Relaxed crystal structures

Na5H7Se4O18 (P-1), relaxed in r2SCAN:
{"group": "P-1", "cell": {"a": 5.935, "b": 7.256, "c": 9.869, "alpha": 102.67, "beta": 98.87, "gamma": 100.46}, "sites": [["Na", "1a", 0, 0, 0], ["Na", "2i", 0.1325, 0.169, 0.397], ["Na", "2i", 0.3433, 0.2588, 0.8053], ["H", "1f", 0.5, 0, 0.5], ["H", "2i", -0.0482, 0.3278, 0.9175], ["H", "2i", 0.1478, 0.395, 0.0542], ["H", "2i", 0.2803, 0.5546, 0.6201], ["Se", "2i", 0.2493, 0.6885, 0.3724], ["Se", "2i", 0.413, 0.7976, 0.825], ["O", "2i", 0.0528, 0.8178, 0.3962], ["O", "2i", 0.0951, 0.3, 0.9631], ["O", "2i", 0.2194, 0.915, 0.7725], ["O", "2i", 0.2264, 0.5124, 0.4514], ["O", "2i", 0.2575, 0.6094, 0.2055], ["O", "2i", 0.3074, 0.5585, 0.7242], ["O", "2i", 0.3307, 0.1253, 0.2073], ["O", "2i", 0.4147, 0.7753, 0.9842], ["O", "2i", 0.4842, 0.1616, 0.5552]]}

Na4TeO5 (P-1), relaxed in r2SCANh:
{"group": "P-1", "cell": {"a": 5.657, "b": 5.684, "c": 8.471, "alpha": 101.63, "beta": 108.9, "gamma": 102.55}, "sites": [["Na", "1a", 0, 0, 0], ["Na", "1g", 0, 0.5, 0.5], ["Na", "2i", 0.1874, 0.4821, 0.9008], ["Na", "2i", 0.1968, 0.0032, 0.4009], ["Na", "2i", 0.3833, 0.5042, 0.3037], ["Te", "2i", 0.4014, 0.9943, 0.7971], ["O", "2i", 0.0669, 0.7775, 0.7607], ["O", "2i", 0.2433, 0.2093, 0.6866], ["O", "2i", 0.2585, 0.7867, 0.1539], ["O", "2i", 0.4098, 0.7756, 0.5986], ["O", "2i", 0.4243, 0.1922, 0.0376]]}
